Relaxed structures from a DFT study of the reaction Si-O + NH3 → Si-NH2 + H-O of one molecule with one Si-O bond in phosphosilicate glass with one P to eight Si (modelled as Si32P4O74)

They can include metastable forms, forms that only their symmetry keeps from distorting, and reference structures, such as a clean host or a free molecule. Many lattices were held, and may come from another functional. Learned potentials proposed many of the starting structures, and made any amorphous part.

A cell of the film with the gas or its products, at a minimum along the reaction's path (3 H, 1 N, 74 O, 4 P and 32 Si atoms), relaxed in r2SCAN+rVV10:
114
Lattice="12.1253 0.0608 -0.2685 0.059 11.2453 0.1404 -0.2671 0.1407 11.6367" pbc="T T T"
O 2.39 3.889 0.113
Si 11.038 7.277 0.146
Si 6.599 7.865 0.076
O 5.141 8.573 0.112
O 11.129 3.447 0.186
Si 9.11 9.654 0.245
O 7.106 2.039 0.385
O 7.681 8.968 0.533
O 5.616 11.182 0.465
Si 4.579 9.979 0.678
Si 3.489 2.979 0.855
O 6.663 6.588 1.063
O 1.19 11.133 1.479
O 9.693 10.196 1.642
O 2.818 1.811 1.745
O 11.112 7.249 1.769
Si 7.571 2.24 1.933
O 4.281 3.945 1.876
O 8.43 3.599 2.158
O 4.443 9.856 2.265
Si 1.701 0.902 2.472
O 8.49 1.061 2.495
O 1.613 6.238 2.554
Si 6.23 6.548 2.625
O 6.22 2.414 2.838
O 4.762 7.209 2.779
O 9.544 5.759 2.963
Si 9.079 10.826 3.005
O 0.482 1.778 3.063
Si 5.301 3.722 3.097
O 6.234 5.042 3.182
P 10.546 6.922 3.173
H 2.352 7.685 3.309
Si 9.267 4.197 3.39
Si 4.351 8.677 3.365
O 10.682 3.462 3.524
O 7.264 7.423 3.502
H 2.179 9.312 3.452
O 7.758 10.04 3.484
O 2.365 0.083 3.696
P 1.107 5.684 3.798
N 2.716 8.516 3.787
O 1.095 4.153 3.87
O 11.765 6.202 3.92
O 10.062 8.065 3.918
Si 0.04 2.909 4.099
O 10.233 10.911 4.123
Si 7.097 8.83 4.301
O 4.496 3.559 4.492
O 5.485 9.053 4.482
O 8.532 4.12 4.83
O 1.919 6.189 5.05
Si 2.138 11.075 5.431
H 2.725 8.98 5.522
Si 11.061 10.849 5.498
O 0.523 10.944 5.508
O 0.202 2.479 5.625
O 7.835 8.742 5.718
O 2.779 1.087 6.039
Si 4.767 4.053 6.007
O 2.823 9.78 6.094
O 6.277 4.545 6.164
Si 7.88 4.659 6.217
O 10.56 0.898 6.251
O 3.844 5.378 6.324
O 8.319 6.196 6.421
O 10.802 9.52 6.379
P 2.308 5.611 6.481
Si 11.634 2.024 6.715
O 1.495 4.476 6.87
Si 7.96 7.691 6.923
O 4.357 2.918 7.052
Si 3.837 1.394 7.213
O 5.152 0.45 7.258
O 2.229 6.876 7.384
O 10.857 3.21 7.48
O 8.327 3.762 7.491
O 6.514 7.676 7.631
O 9.103 8.218 7.932
Si 10.395 9.189 7.904
O 0.555 1.303 8.027
O 7.648 11.205 8.35
Si 9.541 3.237 8.409
O 3.092 1.204 8.639
O 11.576 8.425 8.693
O 10.145 10.572 8.697
Si 6.07 11.256 8.696
Si 2.744 7.097 8.945
O 4.29 7.447 8.899
Si 5.733 8.145 8.945
Si 8.894 0.23 9.134
Si 1.652 1.736 9.134
O 9.253 1.804 9.088
O 5.608 9.758 9.124
O 1.684 3.325 9.271
O 9.804 4.323 9.6
O 1.942 8.306 9.615
O 5.852 1.157 9.709
O 2.448 5.753 9.776
O 6.578 7.538 10.194
Si 0.467 8.578 10.189
Si 1.575 4.517 10.32
O 0.001 4.965 10.404
O 1.342 1.169 10.61
P 10.762 4.618 10.799
O 0.404 10.054 10.819
O 8.686 10.991 10.804
Si 5.562 1.498 11.265
O 10.171 5.99 11.292
O 9.822 8.626 11.311
O 4.26 2.465 11.421
O 0.105 7.563 11.411
O 2.905 10.422 11.595
Si 1.415 11.039 11.59

A cell of the film after the reaction (3 H, 1 N, 74 O, 4 P and 32 Si atoms), relaxed in r2SCAN+rVV10:
114
Lattice="12.1253 0.0608 -0.2685 0.059 11.2453 0.1404 -0.2671 0.1407 11.6367" pbc="T T T"
Si 10.979 7.307 0.068
Si 6.636 7.959 0.05
O 5.158 8.616 0.14
O 10.857 3.456 0.174
O 2.267 3.752 0.244
Si 9.142 9.744 0.187
O 7.054 1.927 0.378
O 7.682 9.114 0.466
Si 4.425 9.928 0.731
O 5.45 11.175 0.8
Si 3.469 2.911 0.908
O 6.793 6.684 1.03
O 1.239 11.144 1.416
O 9.792 10.253 1.566
O 11.119 7.268 1.69
O 4.313 3.942 1.818
O 2.907 1.743 1.865
Si 7.574 2.21 1.894
O 8.399 3.597 2.048
O 3.904 9.602 2.218
Si 1.735 0.822 2.492
O 8.547 1.084 2.471
Si 6.329 6.559 2.576
O 4.856 7.194 2.727
O 6.242 2.401 2.823
O 9.495 5.782 2.814
O 1.682 6.451 2.76
Si 9.206 10.868 2.945
O 0.519 1.746 3.034
Si 5.347 3.735 3.03
O 6.311 5.034 3.067
P 10.503 6.931 3.072
O 10.684 3.478 3.322
Si 9.265 4.21 3.251
Si 4.375 8.601 3.389
O 7.938 10.027 3.439
O 7.329 7.403 3.521
O 1.079 4.186 3.72
P 1.051 5.719 3.84
O 11.667 6.161 3.848
O 10.032 8.078 3.82
H 2.211 8.172 3.927
O 2.382 11.219 3.872
Si 0.027 2.932 3.978
O 10.379 10.979 4.037
Si 7.201 8.859 4.229
O 5.612 9.213 4.239
O 4.535 3.62 4.421
N 3.088 8.258 4.439
O 8.588 4.154 4.726
H 3.257 7.347 4.856
O 1.631 6.075 5.271
O 0.104 2.601 5.533
Si 11.083 10.936 5.483
Si 2.164 11.177 5.494
O 0.548 11.072 5.626
O 7.776 8.784 5.721
H 2.972 9.184 5.696
O 2.818 1.276 5.949
Si 4.833 4.15 5.913
O 6.321 4.717 6.008
Si 7.929 4.731 6.095
O 10.512 0.983 6.203
O 3.852 5.463 6.181
O 8.424 6.25 6.32
O 10.751 9.589 6.311
O 2.847 9.981 6.308
P 2.324 5.416 6.539
Si 11.597 2.116 6.639
O 1.816 4.097 6.848
Si 7.964 7.695 6.886
O 4.518 3.02 6.991
Si 3.852 1.548 7.163
O 5.105 0.528 7.289
O 10.83 3.303 7.417
O 8.297 3.822 7.386
O 2.142 6.558 7.569
O 6.524 7.538 7.606
Si 10.365 9.25 7.842
O 0.53 1.411 7.947
O 9.084 8.264 7.899
Si 9.5 3.306 8.325
O 7.56 11.211 8.392
O 3.069 1.44 8.573
O 11.575 8.499 8.598
O 10.092 10.633 8.624
Si 5.969 11.187 8.695
O 4.283 7.284 8.91
Si 5.704 8.05 8.889
O 5.502 9.654 8.939
O 9.192 1.868 8.979
Si 8.851 0.292 9.082
Si 1.598 1.845 9.079
Si 2.729 6.968 9.064
O 1.525 3.418 9.339
O 9.755 4.39 9.521
O 1.932 8.255 9.582
O 5.691 0.879 9.865
O 2.424 5.745 10.065
Si 0.449 8.586 10.117
O 6.581 7.597 10.175
O 1.301 1.178 10.519
Si 1.481 4.507 10.491
O -0.082 4.975 10.566
P 10.612 4.645 10.803
O 0.392 10.051 10.77
O 8.743 11.102 10.777
O 9.788 8.673 11.238
O 10.036 6.038 11.256
O 0.036 7.557 11.309
Si 5.455 1.366 11.381
O 4.195 2.399 11.433
O 2.903 10.449 11.438
Si 1.406 11.058 11.508

A cell of the film with the gas or its products, at a minimum along the reaction's path (3 H, 1 N, 74 O, 4 P and 32 Si atoms), relaxed in r2SCAN+rVV10:
114
Lattice="12.0731 -0.0934 -0.0073 -0.094 11.4388 0.0469 -0.0072 0.0464 11.8446" pbc="T T T"
O 3.04 1.01 0.027
O 0.395 0.62 0.217
Si 4.123 5.9 0.183
O 5.575 1.626 0.262
O 1.345 3.051 0.317
Si 8.561 10.148 0.444
O 9.935 10.987 0.395
Si 7.144 1.387 0.463
O 7.653 4.872 0.596
O 7.339 11.215 0.572
Si 1.653 1.497 0.658
Si 1.453 4.594 0.719
O 4.093 9.817 0.688
O 9.976 2.718 0.856
O 3.01 4.985 0.907
P 6.969 6.119 0.91
O 5.424 5.983 1.177
O 7.595 2.18 1.814
O 8.59 9.202 1.75
O 1.757 1.278 2.249
Si 9.093 2.653 2.225
O 0.68 4.795 2.153
O 7.541 6.833 2.186
O 6.05 8.879 2.161
Si 4.633 9.602 2.175
O 0.749 7.36 2.319
Si 7.508 8.425 2.673
O 4.769 11.056 2.907
O 9.324 4.043 3.046
P 0.556 6.101 3.018
O 3.602 8.69 3.053
O 11.645 0.042 3.347
O 9.54 1.507 3.27
Si 1.157 0.392 3.436
O 1.697 10.369 3.595
O 11.218 5.847 3.683
Si 10.304 0.41 4.15
Si 10.289 4.608 4.208
O 1.612 5.815 4.159
O 7.751 8.659 4.232
Si 2.734 9.352 4.258
O 9.272 10.592 4.513
Si 4.969 11.12 4.516
O 1.554 1.283 4.723
O 11.324 3.479 4.768
O 4.761 1.237 4.916
O 6.438 10.683 4.915
O 1.971 8.243 5.157
O 3.803 10.194 5.178
O 3.976 6.616 5.316
Si 2.343 6.677 5.329
Si 7.918 10.035 5.258
O 9.399 5.097 5.476
O 10.727 1.065 5.592
H 8.13 1.216 5.969
Si 11.234 2.52 6.079
O 5.083 3.343 6.115
Si 1.698 1.405 6.295
P 4.674 1.858 6.341
N 8.129 0.317 6.456
O 6.087 5.676 6.558
Si 4.961 6.828 6.598
O 3.164 1.966 6.692
O 1.83 6.012 6.72
O 5.733 8.213 6.726
O 8.045 9.261 6.724
O 0.585 2.435 6.836
O 7.626 3.585 6.778
Si 9.064 4.33 6.869
O 1.439 11.323 6.937
H 8.961 0.31 7.045
H 7.301 0.357 7.063
O 10.173 3.169 7.11
Si 6.151 4.157 7.066
O 5.477 1.186 7.363
Si 6.843 8.859 7.72
O 4.024 6.751 7.922
O 9.034 5.334 8.118
Si 2.644 5.928 8.125
O 3.48 10.532 8.05
P 1.994 10.916 8.344
O 6.113 10.142 8.407
O 5.727 4.06 8.613
O 3.095 4.434 8.557
O 1.247 9.574 8.665
O 7.324 7.911 8.954
Si 4.711 10.413 9.147
O 1.924 0.524 9.307
O 11.351 5.615 9.299
O 1.785 6.579 9.302
Si 4.381 4.122 9.518
Si 9.77 5.394 9.561
O 4.298 9.117 10.038
O 4.872 0.234 10.072
O 4.096 2.733 10.219
Si 0.427 6.442 10.158
Si 0.622 9.396 10.202
O 9.618 3.994 10.332
O 9.181 6.685 10.343
O 11.533 10.409 10.294
Si 7.999 7.784 10.425
O -0.062 7.957 10.418
O 10.548 1.493 10.466
O 4.56 5.3 10.617
O 8.439 9.254 10.95
Si 4.37 1.398 11.06
O 8.024 2.024 11.073
Si 9.54 2.604 11.126
Si 11.167 0.183 11.213
O 1.898 9.473 11.192
Si 3.419 8.951 11.386
O 0.721 5.586 11.486
O 6.955 7.231 11.576
O 3.477 7.401 11.809

A cell of the film with the gas or its products, at a minimum along the reaction's path (3 H, 1 N, 74 O, 4 P and 32 Si atoms), relaxed in r2SCAN+rVV10:
114
Lattice="12.0731 -0.0934 -0.0073 -0.094 11.4388 0.0469 -0.0072 0.0464 11.8446" pbc="T T T"
O 3.021 1.048 0.063
Si 4.061 5.918 0.142
O 0.38 0.598 0.161
O 5.564 1.691 0.197
O 1.292 3.058 0.31
O 9.887 11.038 0.323
Si 7.128 1.423 0.41
O 7.572 4.807 0.42
Si 8.519 10.194 0.36
O 7.286 11.242 0.498
Si 1.599 1.501 0.648
Si 1.409 4.602 0.706
P 6.926 6.072 0.73
O 4.021 9.856 0.688
O 9.972 2.751 0.861
O 2.967 4.998 0.886
O 5.399 5.98 1.09
O 8.556 9.26 1.692
O 7.586 2.164 1.792
O 7.58 6.796 1.969
O 6.008 8.804 2.026
O 0.65 4.81 2.147
Si 4.623 9.592 2.14
O 1.622 1.279 2.241
Si 9.083 2.626 2.22
O 0.672 7.376 2.333
Si 7.479 8.357 2.474
O 4.87 11.012 2.908
P 0.51 6.106 3.021
O 3.611 8.688 3.042
O 9.285 4.005 3.066
O 9.559 1.454 3.22
O 11.605 -0.07 3.475
Si 1.103 0.383 3.457
O 1.76 10.414 3.596
O 11.18 5.818 3.692
O 7.697 8.504 4.071
Si 10.243 0.395 4.201
Si 10.255 4.577 4.222
O 1.58 5.838 4.154
Si 2.766 9.368 4.255
Si 5.03 11.113 4.52
O 9.16 10.608 4.575
O 1.501 1.315 4.713
O 11.281 3.446 4.789
O 4.782 1.212 4.918
O 6.529 10.73 4.943
O 1.975 8.273 5.141
Si 7.858 9.8 5.058
O 3.879 10.16 5.168
O 3.958 6.619 5.297
Si 2.325 6.702 5.315
O 9.364 5.086 5.48
O 10.61 1.067 5.639
Si 11.178 2.503 6.116
O 5.075 3.322 6.113
Si 1.669 1.409 6.285
P 4.667 1.837 6.348
O 6.051 5.659 6.561
Si 4.954 6.836 6.573
O 5.779 8.202 6.638
O 8.005 9.385 6.625
O 3.144 1.957 6.657
O 1.801 6.073 6.715
O 7.608 3.584 6.81
O 0.54 2.404 6.851
Si 9.037 4.332 6.884
O 1.414 11.313 6.897
Si 6.128 4.141 7.073
O 10.172 3.207 7.159
O 5.441 1.168 7.387
H 8.985 11.298 7.644
Si 6.83 8.921 7.656
O 4.011 6.814 7.897
O 3.433 10.525 8.034
O 9.01 5.364 8.112
Si 2.634 5.978 8.108
H 7.763 0.587 8.241
P 1.949 10.912 8.313
O 6.035 10.127 8.369
N 8.711 0.269 8.454
O 3.077 4.468 8.486
H 9.268 1.102 8.627
O 5.694 4.049 8.619
O 1.202 9.571 8.636
O 7.382 7.955 8.838
Si 4.661 10.425 9.133
O 11.356 5.643 9.25
O 1.871 0.525 9.271
O 1.792 6.602 9.313
Si 4.326 4.128 9.484
Si 9.777 5.428 9.535
O 4.258 9.135 10.04
O 4.807 0.247 10.062
Si 0.415 6.46 10.14
O 4.003 2.748 10.189
Si 0.575 9.414 10.173
O 11.484 10.423 10.242
O 9.638 4.049 10.338
O 9.198 6.729 10.307
Si 7.992 7.802 10.332
O 11.985 7.875 10.4
O 10.588 1.581 10.458
O 4.472 5.323 10.569
O 8.387 9.247 10.924
Si 4.325 1.427 11.042
Si 11.138 0.213 11.149
O 8.04 2.07 11.053
Si 9.551 2.658 11.128
O 1.849 9.504 11.167
O 6.89 7.179 11.398
Si 3.365 8.98 11.377
O 0.68 5.596 11.471
O 3.426 7.43 11.813

A cell of the film with the gas or its products, at a minimum along the reaction's path (3 H, 1 N, 74 O, 4 P and 32 Si atoms), relaxed in r2SCAN+rVV10:
114
Lattice="12.0731 -0.0934 -0.0073 -0.094 11.4388 0.0469 -0.0072 0.0464 11.8446" pbc="T T T"
O 3.012 1.209 0.112
O 0.32 0.701 0.219
O 3.401 7.481 0.162
Si 3.982 5.992 0.261
O 9.911 3.338 0.415
O 1.184 3.109 0.53
O 9.901 10.956 0.517
Si 7.228 1.414 0.63
O 5.628 1.662 0.608
O 7.417 4.711 0.599
Si 8.522 10.122 0.637
Si 1.574 1.549 0.733
O 7.338 11.224 0.746
Si 1.299 4.67 0.818
O 2.863 5.049 0.922
P 6.797 5.978 0.955
O 3.844 9.933 1.004
O 5.267 5.917 1.282
O 7.963 2.238 1.834
Si 9.37 3.06 1.911
O 8.499 9.136 1.955
O 5.936 8.753 2.059
O 0.565 4.996 2.249
O 7.45 6.668 2.206
O 1.749 1.16 2.281
O 0.836 7.562 2.351
Si 4.602 9.586 2.375
O 10.529 2.138 2.588
Si 7.337 8.245 2.656
O 9.397 4.378 2.87
P 0.526 6.335 3.066
O 5.002 10.939 3.198
O 11.668 -0.061 3.412
O 8.985 0.273 3.409
O 3.674 8.667 3.351
Si 1.176 0.327 3.509
Si 10.419 0.944 3.656
O 11.155 6.22 3.691
O 1.782 10.355 3.805
Si 10.267 4.902 4.124
H 8.882 10.927 4.054
O 1.52 5.983 4.236
O 7.397 8.281 4.274
H 9.91 9.221 4.37
Si 2.803 9.369 4.534
O 1.535 1.296 4.746
O 11.374 3.873 4.729
Si 5.151 11.043 4.816
N 9.4 9.727 5.086
O 4.982 1.164 5.201
O 10.581 1.458 5.213
O 9.246 5.271 5.329
O 6.621 10.549 5.275
O 3.896 6.598 5.432
O 1.979 8.297 5.434
Si 7.776 9.383 5.429
O 3.896 10.196 5.435
Si 2.269 6.698 5.478
H 10.014 10.062 5.819
Si 11.198 2.777 5.922
O 5.087 3.38 6.248
Si 1.649 1.488 6.312
P 4.68 1.902 6.548
O 6.042 5.769 6.636
O 3.129 2.03 6.669
O 0.501 2.536 6.729
Si 4.843 6.835 6.731
O 7.622 3.735 6.844
Si 9.022 4.536 6.765
O 1.757 5.915 6.809
O 5.491 8.281 6.937
O 10.182 3.428 6.992
O 7.848 9.083 7.019
O 1.375 11.449 7.061
Si 6.142 4.25 7.162
O 5.337 1.345 7.723
O 9.051 5.656 7.926
O 3.908 6.677 8.043
Si 6.58 8.871 7.995
Si 2.548 5.821 8.233
O 3.392 10.755 8.289
P 1.883 11.081 8.501
O 5.968 10.216 8.622
O 5.73 4.224 8.719
O 3.065 4.355 8.702
O 1.197 9.696 8.793
O 7.033 7.907 9.206
O 1.719 0.686 9.445
Si 9.606 5.433 9.433
O 11.212 5.58 9.397
O 1.66 6.481 9.38
Si 4.61 10.597 9.391
Si 4.405 4.233 9.651
O 9.252 3.904 9.822
Si 0.287 6.438 10.218
O 4.899 0.384 10.334
O 4.149 9.323 10.298
Si 0.514 9.44 10.291
O 9.011 6.624 10.366
O 11.924 7.886 10.399
O 11.402 10.424 10.368
O 10.401 1.484 10.487
O 4.316 2.924 10.524
Si 7.857 7.738 10.582
O 4.442 5.51 10.655
Si 9.369 2.696 10.885
O 7.921 1.994 11.1
O 8.353 9.163 11.182
Si 11.062 0.219 11.276
Si 4.451 1.555 11.336
O 1.722 9.529 11.365
O 0.544 5.636 11.583
Si 3.259 9.086 11.625
O 6.814 7.127 11.683

A cell of the film after the reaction (3 H, 1 N, 74 O, 4 P and 32 Si atoms), relaxed in r2SCAN+rVV10:
114
Lattice="12.0731 -0.0934 -0.0073 -0.094 11.4388 0.0469 -0.0072 0.0464 11.8446" pbc="T T T"
O 0.329 0.758 0.108
O 3.405 7.505 0.128
O 2.991 1.144 0.185
Si 4.039 6.041 0.265
O 1.282 3.158 0.416
Si 8.541 10.208 0.433
O 9.882 11.094 0.388
Si 7.138 1.412 0.536
O 5.561 1.696 0.455
O 7.53 4.872 0.557
O 7.283 11.229 0.574
Si 1.544 1.589 0.714
O 9.975 2.869 0.727
Si 1.39 4.694 0.826
P 6.904 6.148 0.866
O 3.925 9.971 0.905
O 2.946 5.102 0.984
O 5.375 6.083 1.216
O 8.599 9.268 1.756
O 7.758 2.055 1.916
O 7.548 6.866 2.116
O 6.024 8.915 2.055
Si 9.272 2.658 2.175
O 1.488 1.294 2.29
O 0.651 4.879 2.278
Si 4.633 9.665 2.307
O 0.7 7.446 2.483
Si 7.468 8.447 2.571
O 9.372 4.058 3.006
O 10.011 1.567 3.074
O 4.918 11.052 3.123
P 0.514 6.17 3.157
O 3.697 8.71 3.241
Si 1.024 0.322 3.469
H 7.842 0.543 3.496
O 1.774 10.396 3.538
O 11.471 11.195 3.548
O 11.169 5.899 3.802
O 8.344 11.383 4.031
O 7.683 8.685 4.149
Si 10.165 0.316 4.161
Si 10.249 4.612 4.24
O 1.559 5.878 4.303
Si 2.724 9.404 4.351
H 10.165 9.301 4.558
O 1.397 1.215 4.763
O 11.268 3.503 4.848
Si 4.965 11.145 4.752
O 4.77 1.277 5.093
N 9.778 10.072 5.107
O 1.897 8.326 5.234
Si 7.906 9.975 5.172
O 3.718 10.27 5.323
O 6.387 10.679 5.288
O 9.265 5.083 5.44
O 3.912 6.721 5.45
Si 2.283 6.766 5.46
O 10.418 1.107 5.587
H 10.224 10.028 6.023
Si 11.058 2.493 6.11
Si 1.571 1.387 6.325
O 4.969 3.428 6.26
P 4.548 1.943 6.492
O 3.002 2.059 6.668
O 6.003 5.762 6.683
Si 4.908 6.94 6.725
O 5.702 8.32 6.796
O 7.964 9.532 6.786
O 0.39 2.322 6.878
O 7.527 3.671 6.886
Si 8.975 4.384 6.879
O 1.769 6.133 6.863
O 1.406 11.31 7.003
O 10.067 3.222 7.153
Si 6.062 4.238 7.188
O 5.247 1.311 7.604
Si 6.776 9.049 7.776
O 9.053 5.488 8.046
O 3.968 6.883 8.051
O 3.438 10.599 8.187
Si 2.605 6.028 8.256
P 1.944 10.96 8.43
O 6.038 10.252 8.561
O 3.065 4.523 8.65
O 5.683 4.163 8.75
O 1.22 9.604 8.762
O 7.312 8.033 8.941
Si 4.653 10.555 9.305
O 1.83 0.584 9.369
O 11.323 5.655 9.378
Si 9.722 5.465 9.519
O 1.749 6.64 9.457
Si 4.336 4.242 9.644
O 4.806 0.384 10.224
O 9.462 4.035 10.198
O 4.234 9.288 10.241
Si 0.361 6.508 10.264
O 9.133 6.737 10.33
Si 0.548 9.461 10.279
O 11.439 10.457 10.293
O 10.424 1.542 10.375
O 4.08 2.901 10.445
Si 7.961 7.843 10.408
O 11.936 7.93 10.492
O 4.464 5.485 10.678
Si 9.447 2.676 11.042
O 8.425 9.29 10.97
O 7.937 2.085 11.12
Si 11.088 0.278 11.155
Si 4.338 1.533 11.241
O 1.786 9.583 11.316
O 6.902 7.261 11.537
O 0.619 5.687 11.621
Si 3.317 9.106 11.558

A cell of the film with the gas or its products, at a minimum along the reaction's path (3 H, 1 N, 74 O, 4 P and 32 Si atoms), relaxed in r2SCAN+rVV10:
114
Lattice="11.4814 -0.0971 -0.2241 -0.0976 11.6864 0.1578 -0.2229 0.1594 11.5289" pbc="T T T"
Si 5.231 1.014 0.04
O 9.084 8.366 0.03
O 7.86 3.569 0.327
Si 11.296 2.192 0.423
Si 9.291 4.334 0.461
O 10.319 0.895 0.657
O 4.144 6.984 0.979
O 3.024 9.357 0.968
O 8.403 10.832 0.964
O 2.234 0.111 1.082
P 5.698 6.928 1.091
O 1.438 4.968 1.209
O 0.378 8.188 1.269
O 6.34 8.216 1.355
O 5.46 1.06 1.641
H 8.161 6.731 1.619
O 10.678 10.336 1.637
P 9.612 11.471 1.756
O 9.713 4.663 1.957
Si 2.651 10.487 2.038
O 0.44 2.763 2.082
O 5.985 5.876 2.181
P 1.424 3.989 2.283
H 9.408 7.38 2.4
O 2.792 3.244 2.496
N 8.573 6.812 2.544
Si 0.106 9.232 2.465
O 9.361 0.229 2.934
Si 5.002 0.375 3.039
O 1.472 9.909 2.979
O 3.91 10.82 2.954
O 5.348 3.603 3.096
H 7.932 7.415 3.067
O 10.83 8.365 3.411
Si 6.168 4.923 3.504
Si 9.236 5.053 3.487
Si 3.934 3.044 3.642
O 1.017 4.555 3.682
O 7.696 4.622 3.786
O 4.179 1.476 3.921
O 6.154 11.437 3.976
O 10.06 3.76 4.202
O 9.864 6.178 4.515
Si 0.117 3.785 4.838
O 5.509 5.57 4.84
Si 10.74 7.482 4.775
O 0.74 2.278 4.927
O 3.494 3.934 4.916
O 3.193 6.672 5.194
O 7.935 9.889 5.232
Si 7.018 11.222 5.296
O 7.868 0.908 5.467
Si 4.055 5.343 5.532
O 0.692 7.115 5.491
O 10.067 8.44 5.872
O 2.189 9.122 5.909
O 10.393 0.932 6.009
Si 2.125 7.513 6.085
Si 0.491 1.34 6.229
O 1.226 11.653 6.247
O 0.391 4.465 6.293
Si 8.646 8.987 6.381
Si 8.949 1.415 6.529
O 6.07 11.018 6.621
O 8.772 2.993 6.768
O 7.698 7.723 6.758
Si 2.149 10.457 6.799
O 3.665 11.073 6.838
O 4 5.116 7.134
O 4.847 8.828 7.169
P 4.922 10.276 7.334
O 0.872 2.235 7.553
O 2.259 7.015 7.632
O 8.972 9.886 7.671
Si 0.54 3.826 7.787
O 8.467 5.367 7.763
O 8.764 0.72 7.996
Si 7.692 6.752 8.047
Si 9.008 3.885 8.097
Si 2.931 5.667 8.248
O 1.7 10.026 8.292
O 10.616 3.905 8.379
O 1.762 4.575 8.545
O 6.215 6.459 8.619
Si 9.454 11.082 8.625
O 11.054 11.343 8.576
O 5.08 10.762 8.812
O 8.49 7.562 9.191
O 8.146 3.248 9.329
Si 0.889 10.782 9.463
O 3.821 5.934 9.585
Si 5.41 5.774 9.83
O 1.996 0.183 9.934
O 5.791 4.22 9.962
O 9.137 10.732 10.15
O 10.844 7.273 10.268
Si 5.23 10.146 10.309
Si 6.974 3.237 10.453
O 4.283 8.844 10.464
O 6.765 9.772 10.536
Si 9.262 7.295 10.559
O 0.423 9.775 10.625
O 6.245 1.819 10.75
O 1.928 7.656 10.899
Si 2.119 1.13 11.234
O 3.57 1.863 11.201
O 0.833 2.114 11.203
O 8.857 5.869 11.165
Si 0.473 8.27 11.212
Si 8.201 9.971 11.203
O 10.197 3.539 11.328
O 5.901 6.446 11.256
O 4.78 11.297 11.329
Si 3.234 8.298 11.566

A cell of the film with the gas or its products, at a minimum along the reaction's path (3 H, 1 N, 74 O, 4 P and 32 Si atoms), relaxed in r2SCAN+rVV10:
114
Lattice="11.4814 -0.0971 -0.2241 -0.0976 11.6864 0.1578 -0.2229 0.1594 11.5289" pbc="T T T"
O 10.41 3.35 -0.096
Si 5.27 0.951 0.032
Si 3.528 8.052 0.047
O 9.069 8.344 0.02
O 7.838 3.565 0.312
Si 11.303 2.136 0.442
Si 9.262 4.33 0.492
O 10.329 0.84 0.647
O 4.274 6.87 0.928
O 8.39 10.807 0.905
O 2.263 0.007 1.006
P 5.844 6.911 0.959
O 3.139 9.238 1.041
O 6.369 8.269 1.075
O 1.403 4.911 1.224
O 0.43 8.133 1.206
O 5.539 0.995 1.627
O 10.668 10.259 1.572
P 9.612 11.393 1.713
O 9.544 4.731 2.014
Si 2.682 10.421 2.021
O 0.441 2.691 2.113
O 6.311 5.994 2.119
P 1.43 3.916 2.282
H 8.251 8.009 2.389
Si 0.118 9.162 2.396
O 2.8 3.173 2.456
O 9.365 0.12 2.905
O 5.33 3.752 2.911
O 1.468 9.87 2.928
Si 5.052 0.349 3.031
O 3.892 10.848 2.972
N 8.085 8.318 3.345
O 10.869 8.263 3.312
Si 6.223 4.997 3.419
H 7.084 8.509 3.375
H 8.513 9.241 3.41
Si 4.008 3.072 3.547
Si 9.273 4.721 3.604
O 1.039 4.464 3.699
O 7.692 4.522 3.834
O 4.327 1.534 3.882
O 6.165 11.375 4.003
O 10.14 3.505 4.235
O 9.77 6.067 4.305
Si 10.629 7.381 4.628
O 5.5 5.655 4.716
O 3.563 3.926 4.838
O 0.873 2.155 4.938
Si 0.226 3.638 4.862
O 3.101 6.604 5.118
O 7.863 0.997 5.425
Si 4.073 5.354 5.443
O 0.555 6.958 5.435
O 7.907 9.99 5.444
Si 6.987 11.298 5.37
O 10.019 8.361 5.737
O 10.413 0.899 5.946
O 2.088 8.979 5.894
Si 1.986 7.369 6.022
Si 0.522 1.219 6.225
O 1.177 11.5 6.225
O 0.409 4.336 6.311
Si 8.666 8.917 6.383
Si 8.983 1.374 6.506
O 3.622 10.957 6.731
O 6 11.229 6.677
O 8.865 2.946 6.811
O 7.741 7.64 6.755
Si 2.121 10.319 6.764
O 4.047 5.111 7.044
O 5.049 8.868 7.092
P 4.926 10.307 7.305
O 0.907 2.105 7.555
O 2.185 6.875 7.568
O 9.146 9.703 7.71
Si 0.601 3.696 7.808
O 8.594 5.319 7.805
O 8.783 0.572 7.912
Si 7.74 6.676 8.038
Si 9.096 3.827 8.146
Si 2.964 5.583 8.18
O 1.748 9.95 8.292
O 10.706 3.804 8.438
O 1.863 4.428 8.508
O 6.246 6.314 8.516
Si 9.522 10.98 8.598
O 11.111 11.307 8.554
O 4.935 10.757 8.801
O 8.435 7.501 9.229
O 8.208 3.18 9.353
Si 0.956 10.761 9.439
O 3.859 5.872 9.51
Si 5.446 5.676 9.749
O 2.039 0.207 9.867
O 5.8 4.114 9.896
O 9.208 10.685 10.137
O 10.856 7.322 10.19
Si 5.226 10.109 10.27
Si 6.996 3.174 10.438
O 4.305 8.79 10.439
O 6.798 9.824 10.377
Si 9.282 7.282 10.56
O 0.544 9.769 10.63
O 6.29 1.747 10.741
O 1.984 7.591 10.903
Si 8.201 9.941 11.143
Si 2.152 1.095 11.21
O 3.609 1.822 11.219
O 0.856 2.08 11.229
O 8.957 5.839 11.163
O 5.994 6.344 11.156
Si 0.53 8.242 11.16
O 4.793 11.236 11.329
